Relaxed structures from a DFT study of the reaction PH2* → PH* + H* (decomposition of an adsorbed fragment; the group's H moves to a surface Ge atom that is three or more bonds from its site, and its P atom bonds to a surface Sn atom that is bonded to its site) at the two atoms of one dimer (Ge-PH2 and Sn-H) on otherwise clean Ge(001)-2×1

They can include metastable forms and reference structures, such as a clean host or a free molecule. Learned potentials proposed many of the starting structures, and made any amorphous part.

A slab (Ge111H35PSn), relaxed in r2SCAN+rVV10 with the first 64 atoms held:
148
Lattice="16.001 0 0 0 16.001 0 0 0 25" pbc="T T F"
H 2 0.829 6
H 6 0.829 6
H 10.001 0.829 6
H 14.001 0.829 6
H 2 3.171 6
H 6 3.171 6
H 10.001 3.171 6
H 14.001 3.171 6
H 2 4.829 6
H 6 4.829 6
H 10.001 4.829 6
H 14.001 4.829 6
H 2 7.171 6
H 6 7.171 6
H 10.001 7.171 6
H 14.001 7.171 6
H 2 8.83 6
H 6 8.83 6
H 10.001 8.83 6
H 14.001 8.83 6
H 2 11.172 6
H 6 11.172 6
H 10.001 11.172 6
H 14.001 11.172 6
H 2 12.83 6
H 6 12.83 6
H 10.001 12.83 6
H 14.001 12.83 6
H 2 15.172 6
H 6 15.172 6
H 10.001 15.172 6
H 14.001 15.172 6
Ge 2 2 7
Ge 6 2 7
Ge 10.001 2 7
Ge 14.001 2 7
Ge 2 6 7
Ge 6 6 7
Ge 10.001 6 7
Ge 14.001 6 7
Ge 2 10.001 7
Ge 6 10.001 7
Ge 10.001 10.001 7
Ge 14.001 10.001 7
Ge 2 14.001 7
Ge 6 14.001 7
Ge 10.001 14.001 7
Ge 14.001 14.001 7
Ge 0 2 8.414
Ge 4 2 8.414
Ge 8.001 2 8.414
Ge 12.001 2 8.414
Ge 0 6 8.414
Ge 4 6 8.414
Ge 8.001 6 8.414
Ge 12.001 6 8.414
Ge 0 10.001 8.414
Ge 4 10.001 8.414
Ge 8.001 10.001 8.414
Ge 12.001 10.001 8.414
Ge 0 14.001 8.414
Ge 4 14.001 8.414
Ge 8.001 14.001 8.414
Ge 12.001 14.001 8.414
Ge 4.065 0 9.823
Ge 7.991 0 9.827
Ge 12.065 0 9.824
Ge 15.99 0 9.825
Ge 4.017 3.999 9.823
Ge 7.944 3.999 9.826
Ge 12.01 3.997 9.823
Ge 15.945 3.998 9.819
Ge 4.064 8 9.824
Ge 7.981 8 9.824
Ge 12.048 8 9.823
Ge 15.986 8.001 9.828
Ge 4.016 12.002 9.822
Ge 7.944 12.002 9.826
Ge 12.011 12.003 9.822
Ge 15.944 12.004 9.819
Ge 2.034 0.001 11.144
Ge 1.972 4.001 11.143
Ge 2.032 8.002 11.145
Ge 10.02 8 11.15
Ge 1.971 12.001 11.143
Ge 9.974 4.009 11.155
Ge 9.975 11.985 11.152
Ge 10.038 15.999 11.152
Ge 6.031 0.001 11.329
Ge 14.032 0 11.329
Ge 5.972 4.003 11.327
Ge 13.975 3.988 11.313
Ge 6.027 8.001 11.335
Ge 14.016 8.001 11.323
Ge 5.97 12.001 11.325
Ge 13.975 12.014 11.313
Ge 2 2.002 12.533
Ge 9.997 2.002 12.544
Ge 2.002 6 12.535
Ge 9.966 6.006 12.533
Ge 2.001 10.003 12.535
Ge 9.963 9.992 12.535
Ge 2 14.001 12.533
Ge 9.995 13.991 12.538
Ge 5.996 2.002 12.786
Ge 14.003 1.999 12.791
Ge 6.011 5.993 12.793
Ge 14.021 5.986 12.765
Ge 6.007 10.011 12.788
Ge 14.019 10.016 12.764
Ge 5.996 14.001 12.786
Ge 14.002 14.003 12.792
Ge 11.92 1.835 14.139
Ge 3.913 1.875 14.128
Ge 0.088 2.127 14.128
Ge 8.076 2.129 14.136
Ge 0.089 5.863 14.129
Ge 8.101 5.904 14.117
Ge 11.922 5.96 14.068
Ge 3.92 6.131 14.124
Ge 3.92 9.876 14.123
Ge 11.92 10.043 14.068
Ge 0.087 10.134 14.127
Ge 8.094 10.1 14.114
Ge 0.088 13.87 14.13
Ge 8.079 13.875 14.13
Ge 3.913 14.131 14.128
Ge 11.918 14.17 14.136
Ge 8.981 0.003 14.922
Ge 10.952 3.909 14.925
Ge 3.016 4.005 14.918
Ge 0.978 7.999 14.91
Ge 3.015 12.001 14.917
Ge 10.952 12.095 14.923
Ge 0.989 15.999 14.915
Ge 8.49 8.003 15.343
Sn 11.156 8.001 15.541
Ge 3.378 0.002 15.741
Ge 0.623 3.996 15.745
Ge 8.572 4.017 15.738
Ge 3.368 8.004 15.731
Ge 0.623 12.001 15.745
Ge 8.572 11.988 15.732
Ge 11.372 0.001 15.758
H 6.219 7.838 16.976
H 11.853 8.003 17.115
P 7.553 7.859 17.481
H 7.533 9.269 17.672

A slab (Ge111H35PSn), relaxed in r2SCAN+rVV10 with the first 64 atoms held:
148
Lattice="16.001 0 0 0 16.001 0 0 0 25" pbc="T T F"
H 2 0.829 6
H 6 0.829 6
H 10.001 0.829 6
H 14.001 0.829 6
H 2 3.171 6
H 6 3.171 6
H 10.001 3.171 6
H 14.001 3.171 6
H 2 4.829 6
H 6 4.829 6
H 10.001 4.829 6
H 14.001 4.829 6
H 2 7.171 6
H 6 7.171 6
H 10.001 7.171 6
H 14.001 7.171 6
H 2 8.83 6
H 6 8.83 6
H 10.001 8.83 6
H 14.001 8.83 6
H 2 11.172 6
H 6 11.172 6
H 10.001 11.172 6
H 14.001 11.172 6
H 2 12.83 6
H 6 12.83 6
H 10.001 12.83 6
H 14.001 12.83 6
H 2 15.172 6
H 6 15.172 6
H 10.001 15.172 6
H 14.001 15.172 6
Ge 2 2 7
Ge 6 2 7
Ge 10.001 2 7
Ge 14.001 2 7
Ge 2 6 7
Ge 6 6 7
Ge 10.001 6 7
Ge 14.001 6 7
Ge 2 10.001 7
Ge 6 10.001 7
Ge 10.001 10.001 7
Ge 14.001 10.001 7
Ge 2 14.001 7
Ge 6 14.001 7
Ge 10.001 14.001 7
Ge 14.001 14.001 7
Ge 0 2 8.414
Ge 4 2 8.414
Ge 8.001 2 8.414
Ge 12.001 2 8.414
Ge 0 6 8.414
Ge 4 6 8.414
Ge 8.001 6 8.414
Ge 12.001 6 8.414
Ge 0 10.001 8.414
Ge 4 10.001 8.414
Ge 8.001 10.001 8.414
Ge 12.001 10.001 8.414
Ge 0 14.001 8.414
Ge 4 14.001 8.414
Ge 8.001 14.001 8.414
Ge 12.001 14.001 8.414
Ge 4.066 0 9.823
Ge 7.991 0 9.827
Ge 12.066 0 9.824
Ge 15.989 0 9.825
Ge 4.016 3.999 9.823
Ge 7.943 3.999 9.826
Ge 12.009 3.997 9.823
Ge 15.944 3.998 9.819
Ge 4.065 8 9.824
Ge 7.981 8.001 9.824
Ge 12.048 8 9.823
Ge 15.985 8.001 9.828
Ge 4.015 12.002 9.822
Ge 7.943 12.002 9.826
Ge 12.01 12.003 9.822
Ge 15.943 12.004 9.819
Ge 2.035 0.001 11.144
Ge 1.97 4.001 11.143
Ge 2.032 8.002 11.146
Ge 10.02 8 11.149
Ge 1.97 12.001 11.144
Ge 10.038 -0.001 11.151
Ge 9.973 4.01 11.156
Ge 9.974 11.986 11.153
Ge 6.031 0 11.329
Ge 14.032 0 11.33
Ge 5.971 4.003 11.327
Ge 13.975 3.988 11.313
Ge 6.027 8.001 11.335
Ge 14.016 8.001 11.324
Ge 5.97 12 11.325
Ge 13.974 12.013 11.313
Ge 2 2.001 12.533
Ge 9.996 2.002 12.543
Ge 2.001 6 12.534
Ge 9.964 6.007 12.534
Ge 2.001 10.003 12.536
Ge 9.961 9.992 12.535
Ge 2 14.002 12.532
Ge 9.994 13.993 12.538
Ge 5.996 2.001 12.786
Ge 14.002 1.999 12.792
Ge 6.01 5.993 12.794
Ge 14.02 5.985 12.766
Ge 6.007 10.011 12.789
Ge 14.019 10.016 12.766
Ge 5.995 14.001 12.787
Ge 14.001 14.002 12.793
Ge 11.92 1.833 14.139
Ge 3.913 1.873 14.128
Ge 0.088 2.128 14.129
Ge 8.075 2.129 14.136
Ge 0.088 5.863 14.129
Ge 8.101 5.905 14.119
Ge 11.92 5.959 14.067
Ge 3.919 6.131 14.124
Ge 3.919 9.874 14.124
Ge 11.919 10.042 14.067
Ge 0.086 10.135 14.129
Ge 8.094 10.1 14.116
Ge 0.088 13.87 14.129
Ge 8.078 13.875 14.131
Ge 3.911 14.13 14.128
Ge 11.916 14.17 14.136
Ge 8.98 0.003 14.925
Ge 10.951 3.908 14.924
Ge 3.015 4.004 14.915
Ge 0.977 7.999 14.909
Ge 3.016 11.999 14.918
Ge 10.95 12.094 14.922
Ge 0.989 15.999 14.914
Ge 8.491 8.003 15.346
Sn 11.157 8 15.54
Ge 3.378 0.001 15.741
Ge 0.623 3.996 15.746
Ge 8.571 4.016 15.738
Ge 3.367 8.003 15.732
Ge 0.622 12.002 15.746
Ge 8.571 11.989 15.733
Ge 11.373 0 15.759
H 6.229 7.879 16.999
H 11.852 8.002 17.115
P 7.567 7.857 17.49
H 7.591 9.265 17.698

A slab (Ge111H35PSn), relaxed in r2SCAN+rVV10 with the first 64 atoms held:
148
Lattice="16.001 0 0 0 16.001 0 0 0 25" pbc="T T F"
H 2 0.829 6
H 6 0.829 6
H 10.001 0.829 6
H 14.001 0.829 6
H 2 3.171 6
H 6 3.171 6
H 10.001 3.171 6
H 14.001 3.171 6
H 2 4.829 6
H 6 4.829 6
H 10.001 4.829 6
H 14.001 4.829 6
H 2 7.171 6
H 6 7.171 6
H 10.001 7.171 6
H 14.001 7.171 6
H 2 8.83 6
H 6 8.83 6
H 10.001 8.83 6
H 14.001 8.83 6
H 2 11.172 6
H 6 11.172 6
H 10.001 11.172 6
H 14.001 11.172 6
H 2 12.83 6
H 6 12.83 6
H 10.001 12.83 6
H 14.001 12.83 6
H 2 15.172 6
H 6 15.172 6
H 10.001 15.172 6
H 14.001 15.172 6
Ge 2 2 7
Ge 6 2 7
Ge 10.001 2 7
Ge 14.001 2 7
Ge 2 6 7
Ge 6 6 7
Ge 10.001 6 7
Ge 14.001 6 7
Ge 2 10.001 7
Ge 6 10.001 7
Ge 10.001 10.001 7
Ge 14.001 10.001 7
Ge 2 14.001 7
Ge 6 14.001 7
Ge 10.001 14.001 7
Ge 14.001 14.001 7
Ge 0 2 8.414
Ge 4 2 8.414
Ge 8.001 2 8.414
Ge 12.001 2 8.414
Ge 0 6 8.414
Ge 4 6 8.414
Ge 8.001 6 8.414
Ge 12.001 6 8.414
Ge 0 10.001 8.414
Ge 4 10.001 8.414
Ge 8.001 10.001 8.414
Ge 12.001 10.001 8.414
Ge 0 14.001 8.414
Ge 4 14.001 8.414
Ge 8.001 14.001 8.414
Ge 12.001 14.001 8.414
Ge 4.052 0.004 9.829
Ge 7.959 0.004 9.824
Ge 12.02 0.011 9.846
Ge 15.964 0.004 9.83
Ge 4.008 3.993 9.809
Ge 7.956 3.984 9.831
Ge 12.062 3.972 9.812
Ge 15.965 3.999 9.807
Ge 4.054 8.011 9.811
Ge 7.99 8.004 9.822
Ge 12.079 8.02 9.808
Ge 15.984 8.003 9.834
Ge 4.019 11.996 9.833
Ge 7.946 12.002 9.841
Ge 11.991 11.995 9.847
Ge 15.944 12 9.813
Ge 2.013 0 11.144
Ge 1.979 4.005 11.147
Ge 10.025 3.966 11.12
Ge 2.035 8.003 11.147
Ge 10.052 8.058 11.105
Ge 1.966 11.999 11.143
Ge 9.969 0.015 11.182
Ge 9.952 11.926 11.213
Ge 6.019 0.006 11.348
Ge 13.996 0.016 11.343
Ge 5.961 3.993 11.294
Ge 14.019 4.012 11.307
Ge 6.014 8.036 11.301
Ge 14.021 8.009 11.34
Ge 5.978 11.982 11.348
Ge 13.981 11.991 11.307
Ge 10.171 6.011 12.343
Ge 1.984 2 12.529
Ge 2.031 6.003 12.541
Ge 1.991 10.002 12.54
Ge 1.989 14.001 12.531
Ge 9.971 14.002 12.532
Ge 9.943 9.938 12.646
Ge 9.912 1.975 12.665
Ge 5.981 6.008 12.688
Ge 5.969 2.031 12.804
Ge 14.005 2.033 12.794
Ge 14.023 5.994 12.777
Ge 6.035 9.989 12.84
Ge 13.984 10.018 12.799
Ge 5.976 13.993 12.792
Ge 14.019 13.992 12.763
Ge 8.202 6.044 13.676
Ge 11.926 5.852 14.048
Ge 3.884 1.882 14.123
Ge 0.084 2.153 14.136
Ge 0.105 5.881 14.115
Ge 3.957 6.14 14.136
Ge 3.915 9.872 14.121
Ge 0.074 10.139 14.134
Ge 11.887 10.09 14.12
Ge 8.057 13.822 14.125
Ge 0.082 13.87 14.131
Ge 11.919 13.928 14.061
Ge 3.894 14.129 14.127
Ge 11.929 2.256 14.159
Ge 7.962 2.274 14.297
Ge 8.074 10.025 14.291
Ge 0.968 0.009 14.907
Ge 8.737 0.032 14.929
Ge 11.213 0.082 14.9
Ge 3.021 4.022 14.917
Ge 0.99 8.011 14.914
Ge 3.007 11.994 14.919
Ge 8.862 4.428 15.365
Ge 8.61 7.738 15.366
Ge 11.124 12.032 15.4
Sn 11.278 7.939 15.484
Ge 3.36 0.006 15.736
Ge 0.629 4.025 15.747
Ge 11.401 4.11 15.749
Ge 3.386 8.012 15.741
Ge 0.617 12.002 15.75
Ge 8.581 12.002 15.824
H 6.65 5.934 16.491
H 11.896 12.083 16.736
P 7.973 6.035 17.024
H 11.881 7.883 17.096

A slab (Ge111H35PSn), relaxed in r2SCAN+rVV10 with the first 64 atoms held:
148
Lattice="16.001 0 0 0 16.001 0 0 0 25" pbc="T T F"
H 2 0.829 6
H 6 0.829 6
H 10.001 0.829 6
H 14.001 0.829 6
H 2 3.171 6
H 6 3.171 6
H 10.001 3.171 6
H 14.001 3.171 6
H 2 4.829 6
H 6 4.829 6
H 10.001 4.829 6
H 14.001 4.829 6
H 2 7.171 6
H 6 7.171 6
H 10.001 7.171 6
H 14.001 7.171 6
H 2 8.83 6
H 6 8.83 6
H 10.001 8.83 6
H 14.001 8.83 6
H 2 11.172 6
H 6 11.172 6
H 10.001 11.172 6
H 14.001 11.172 6
H 2 12.83 6
H 6 12.83 6
H 10.001 12.83 6
H 14.001 12.83 6
H 2 15.172 6
H 6 15.172 6
H 10.001 15.172 6
H 14.001 15.172 6
Ge 2 2 7
Ge 6 2 7
Ge 10.001 2 7
Ge 14.001 2 7
Ge 2 6 7
Ge 6 6 7
Ge 10.001 6 7
Ge 14.001 6 7
Ge 2 10.001 7
Ge 6 10.001 7
Ge 10.001 10.001 7
Ge 14.001 10.001 7
Ge 2 14.001 7
Ge 6 14.001 7
Ge 10.001 14.001 7
Ge 14.001 14.001 7
Ge 0 2 8.414
Ge 4 2 8.414
Ge 8.001 2 8.414
Ge 12.001 2 8.414
Ge 0 6 8.414
Ge 4 6 8.414
Ge 8.001 6 8.414
Ge 12.001 6 8.414
Ge 0 10.001 8.414
Ge 4 10.001 8.414
Ge 8.001 10.001 8.414
Ge 12.001 10.001 8.414
Ge 0 14.001 8.414
Ge 4 14.001 8.414
Ge 8.001 14.001 8.414
Ge 12.001 14.001 8.414
Ge 4.059 0.003 9.833
Ge 7.981 0 9.831
Ge 12.031 0.008 9.848
Ge 15.969 0.003 9.832
Ge 4.008 3.991 9.813
Ge 7.955 3.996 9.814
Ge 12.044 3.98 9.802
Ge 15.953 3.994 9.817
Ge 4.053 8.01 9.811
Ge 7.988 8.006 9.816
Ge 12.081 8.018 9.801
Ge 15.993 8.003 9.826
Ge 4.021 11.997 9.836
Ge 7.944 11.998 9.838
Ge 11.985 11.992 9.846
Ge 15.936 12.004 9.822
Ge 2.02 0 11.145
Ge 10.007 3.949 11.1
Ge 1.975 3.999 11.148
Ge 2.035 8.002 11.148
Ge 10.054 8.046 11.097
Ge 1.965 12.003 11.145
Ge 9.993 0.017 11.2
Ge 9.945 11.952 11.215
Ge 6.033 0.002 11.347
Ge 14.007 0.015 11.349
Ge 5.971 3.979 11.292
Ge 13.994 3.977 11.315
Ge 6.015 8.032 11.301
Ge 14.031 8.006 11.323
Ge 13.965 12.015 11.323
Ge 5.983 11.991 11.355
Ge 10.153 6.001 12.328
Ge 1.983 1.999 12.537
Ge 2.033 6 12.538
Ge 1.991 10.004 12.536
Ge 1.992 14.002 12.536
Ge 9.965 2.027 12.607
Ge 9.923 9.937 12.629
Ge 9.981 13.989 12.561
Ge 5.973 5.999 12.682
Ge 14.06 5.984 12.746
Ge 5.991 2.017 12.811
Ge 13.958 2.009 12.831
Ge 6.016 9.99 12.838
Ge 14.012 10.016 12.776
Ge 5.993 14.001 12.809
Ge 13.99 14.008 12.803
Ge 8.193 6.023 13.676
Ge 11.953 5.94 13.991
Ge 3.896 1.874 14.128
Ge 0.071 2.138 14.135
Ge 0.115 5.873 14.121
Ge 3.954 6.133 14.134
Ge 3.903 9.877 14.125
Ge 11.921 10.044 14.105
Ge 0.084 10.136 14.137
Ge 0.081 13.878 14.134
Ge 3.9 14.134 14.136
Ge 11.84 1.929 14.169
Ge 8.077 13.868 14.161
Ge 11.906 14.182 14.156
Ge 8.034 2.136 14.254
Ge 8.057 10.001 14.294
Ge 0.977 0.009 14.92
Ge 3.025 4.011 14.916
Ge 0.993 8.005 14.917
Ge 3.002 12.003 14.923
Ge 10.95 12.097 14.95
Ge 9.016 15.994 14.99
Ge 11.255 4.021 15.313
Ge 8.763 4.34 15.324
Ge 8.579 7.708 15.375
Sn 11.236 7.937 15.51
Ge 3.368 0.006 15.747
Ge 0.634 4.009 15.745
Ge 3.388 8.008 15.741
Ge 0.614 12.008 15.749
Ge 11.399 0.04 15.765
Ge 8.585 11.991 15.794
H 6.685 5.865 16.584
H 11.779 4.134 16.756
P 8.038 5.956 17.035
H 11.907 7.893 17.094

A slab (Ge111H35PSn), relaxed in r2SCAN+rVV10 with the first 64 atoms held:
148
Lattice="16.001 0 0 0 16.001 0 0 0 25" pbc="T T F"
H 2 0.829 6
H 6 0.829 6
H 10.001 0.829 6
H 14.001 0.829 6
H 2 3.171 6
H 6 3.171 6
H 10.001 3.171 6
H 14.001 3.171 6
H 2 4.829 6
H 6 4.829 6
H 10.001 4.829 6
H 14.001 4.829 6
H 2 7.171 6
H 6 7.171 6
H 10.001 7.171 6
H 14.001 7.171 6
H 2 8.83 6
H 6 8.83 6
H 10.001 8.83 6
H 14.001 8.83 6
H 2 11.172 6
H 6 11.172 6
H 10.001 11.172 6
H 14.001 11.172 6
H 2 12.83 6
H 6 12.83 6
H 10.001 12.83 6
H 14.001 12.83 6
H 2 15.172 6
H 6 15.172 6
H 10.001 15.172 6
H 14.001 15.172 6
Ge 2 2 7
Ge 6 2 7
Ge 10.001 2 7
Ge 14.001 2 7
Ge 2 6 7
Ge 6 6 7
Ge 10.001 6 7
Ge 14.001 6 7
Ge 2 10.001 7
Ge 6 10.001 7
Ge 10.001 10.001 7
Ge 14.001 10.001 7
Ge 2 14.001 7
Ge 6 14.001 7
Ge 10.001 14.001 7
Ge 14.001 14.001 7
Ge 0 2 8.414
Ge 4 2 8.414
Ge 8.001 2 8.414
Ge 12.001 2 8.414
Ge 0 6 8.414
Ge 4 6 8.414
Ge 8.001 6 8.414
Ge 12.001 6 8.414
Ge 0 10.001 8.414
Ge 4 10.001 8.414
Ge 8.001 10.001 8.414
Ge 12.001 10.001 8.414
Ge 0 14.001 8.414
Ge 4 14.001 8.414
Ge 8.001 14.001 8.414
Ge 12.001 14.001 8.414
Ge 4.058 0.002 9.814
Ge 7.99 0.004 9.814
Ge 12.088 0.007 9.806
Ge 15.996 0.001 9.821
Ge 4.024 3.999 9.828
Ge 7.95 3.998 9.829
Ge 12.013 3.995 9.824
Ge 15.95 3.996 9.817
Ge 4.042 7.993 9.814
Ge 7.975 8.003 9.829
Ge 15.967 8 9.827
Ge 4.019 11.997 9.826
Ge 7.961 11.999 9.827
Ge 12.023 11.993 9.826
Ge 15.944 12.001 9.82
Ge 12.008 8.017 9.852
Ge 2.037 0.002 11.145
Ge 10.051 0.051 11.099
Ge 1.975 4.001 11.144
Ge 2.016 7.993 11.141
Ge 1.973 11.999 11.146
Ge 9.979 4.039 11.16
Ge 9.971 8.063 11.223
Ge 9.988 12.001 11.167
Ge 6.026 0.005 11.307
Ge 14.046 -0.001 11.325
Ge 5.981 4.004 11.335
Ge 13.984 3.988 11.308
Ge 6.001 7.948 11.307
Ge 14 7.996 11.328
Ge 5.99 11.969 11.322
Ge 13.982 11.998 11.328
Ge 10.124 14.058 12.436
Ge 2.008 2.001 12.535
Ge 10.016 2.016 12.54
Ge 2.008 5.997 12.539
Ge 9.964 6.027 12.548
Ge 1.978 9.995 12.528
Ge 2.017 14.002 12.532
Ge 5.958 9.944 12.748
Ge 9.959 10.08 12.666
Ge 5.964 13.994 12.742
Ge 5.997 1.991 12.783
Ge 14.016 1.998 12.783
Ge 6.052 5.976 12.825
Ge 14.019 5.977 12.765
Ge 13.994 9.994 12.79
Ge 14.024 14.004 12.783
Ge 8.141 14.106 13.906
Ge 11.941 1.843 14.138
Ge 3.918 1.87 14.132
Ge 0.096 2.125 14.129
Ge 8.078 2.157 14.131
Ge 0.089 5.857 14.128
Ge 11.928 5.978 14.069
Ge 3.935 6.124 14.12
Ge 3.895 9.843 14.111
Ge 11.91 9.975 14.14
Ge 0.077 10.117 14.132
Ge 0.104 13.867 14.124
Ge 3.917 14.123 14.144
Ge 11.932 14.154 14.093
Ge 8.145 5.969 14.164
Ge 7.943 9.668 14.212
Ge 9.097 0.097 14.926
Ge 10.959 3.919 14.9
Ge 3.021 4.004 14.917
Ge 0.983 7.986 14.919
Ge 3.019 11.978 14.906
Ge 0.996 15.997 14.918
Ge 8.953 12.212 15.151
Ge 11.433 12.075 15.286
H 6.349 11.915 15.488
Sn 11.089 7.937 15.617
Ge 0.629 3.992 15.746
Ge 8.59 4.023 15.708
Ge 3.38 7.984 15.742
Ge 0.63 11.992 15.738
Ge 3.388 0.002 15.752
Ge 11.477 15.981 15.753
Ge 8.361 7.798 15.855
P 7.294 11.063 16.146
H 11.756 12.095 16.792
H 12.009 7.928 17.081

A slab (Ge111H35PSn), relaxed in r2SCAN+rVV10 with the first 64 atoms held:
148
Lattice="16.001 0 0 0 16.001 0 0 0 25" pbc="T T F"
H 2 0.829 6
H 6 0.829 6
H 10.001 0.829 6
H 14.001 0.829 6
H 2 3.171 6
H 6 3.171 6
H 10.001 3.171 6
H 14.001 3.171 6
H 2 4.829 6
H 6 4.829 6
H 10.001 4.829 6
H 14.001 4.829 6
H 2 7.171 6
H 6 7.171 6
H 10.001 7.171 6
H 14.001 7.171 6
H 2 8.83 6
H 6 8.83 6
H 10.001 8.83 6
H 14.001 8.83 6
H 2 11.172 6
H 6 11.172 6
H 10.001 11.172 6
H 14.001 11.172 6
H 2 12.83 6
H 6 12.83 6
H 10.001 12.83 6
H 14.001 12.83 6
H 2 15.172 6
H 6 15.172 6
H 10.001 15.172 6
H 14.001 15.172 6
Ge 2 2 7
Ge 6 2 7
Ge 10.001 2 7
Ge 14.001 2 7
Ge 2 6 7
Ge 6 6 7
Ge 10.001 6 7
Ge 14.001 6 7
Ge 2 10.001 7
Ge 6 10.001 7
Ge 10.001 10.001 7
Ge 14.001 10.001 7
Ge 2 14.001 7
Ge 6 14.001 7
Ge 10.001 14.001 7
Ge 14.001 14.001 7
Ge 0 2 8.414
Ge 4 2 8.414
Ge 8.001 2 8.414
Ge 12.001 2 8.414
Ge 0 6 8.414
Ge 4 6 8.414
Ge 8.001 6 8.414
Ge 12.001 6 8.414
Ge 0 10.001 8.414
Ge 4 10.001 8.414
Ge 8.001 10.001 8.414
Ge 12.001 10.001 8.414
Ge 0 14.001 8.414
Ge 4 14.001 8.414
Ge 8.001 14.001 8.414
Ge 12.001 14.001 8.414
Ge 7.982 0.001 9.831
Ge 4.021 4.003 9.836
Ge 7.944 4.003 9.838
Ge 11.983 4.008 9.847
Ge 15.936 3.997 9.821
Ge 4.053 7.99 9.809
Ge 7.989 7.995 9.816
Ge 12.08 7.983 9.801
Ge 15.992 7.999 9.825
Ge 4.007 12.01 9.812
Ge 7.956 12.005 9.815
Ge 12.044 12.02 9.801
Ge 15.953 12.007 9.816
Ge 4.06 15.998 9.832
Ge 12.032 15.992 9.848
Ge 15.97 15.999 9.832
Ge 2.022 0 11.144
Ge 1.965 3.997 11.143
Ge 2.035 8 11.146
Ge 10.053 7.956 11.1
Ge 1.975 12.001 11.148
Ge 10.008 12.049 11.102
Ge 9.944 4.048 11.218
Ge 9.995 15.982 11.2
Ge 13.965 3.986 11.321
Ge 6.013 7.967 11.297
Ge 14.031 7.995 11.322
Ge 5.97 12.024 11.289
Ge 13.994 12.025 11.312
Ge 6.033 15.998 11.346
Ge 14.008 15.986 11.349
Ge 5.983 4.011 11.355
Ge 10.154 10 12.336
Ge 1.991 1.999 12.536
Ge 1.99 5.998 12.532
Ge 2.037 10.001 12.539
Ge 1.985 14.003 12.535
Ge 9.98 2.009 12.566
Ge 9.919 6.065 12.631
Ge 9.964 13.972 12.606
Ge 5.969 10.001 12.673
Ge 14.064 10.017 12.742
Ge 5.993 2 12.807
Ge 13.989 1.994 12.801
Ge 6.015 6.012 12.837
Ge 14.013 5.983 12.775
Ge 5.993 13.984 12.811
Ge 13.96 13.992 12.831
Ge 8.185 9.981 13.668
Ge 11.958 10.061 13.995
Ge 3.902 1.869 14.135
Ge 0.079 2.119 14.133
Ge 0.084 5.861 14.135
Ge 11.921 5.951 14.101
Ge 3.901 6.129 14.122
Ge 3.958 9.868 14.136
Ge 0.116 10.126 14.119
Ge 0.073 13.858 14.135
Ge 3.898 14.129 14.125
Ge 11.908 1.817 14.159
Ge 8.072 2.133 14.166
Ge 11.842 14.076 14.168
Ge 8.052 6.012 14.296
Ge 8.035 13.861 14.251
Ge 10.946 3.901 14.948
Ge 3.005 4.001 14.919
Ge 0.995 7.993 14.912
Ge 3.03 11.991 14.916
Ge 0.977 15.988 14.918
Ge 9.011 0.007 14.991
Ge 8.773 11.661 15.324
Ge 11.267 11.983 15.314
Ge 8.592 8.297 15.373
Sn 11.248 8.061 15.51
Ge 0.615 3.99 15.747
Ge 3.389 7.995 15.743
Ge 0.637 11.987 15.744
Ge 3.368 15.996 15.745
Ge 8.583 4.016 15.795
Ge 11.397 15.962 15.767
H 11.779 11.871 16.762
P 7.793 10.064 16.86
H 11.896 8.109 17.104
H 8.767 10.025 17.899
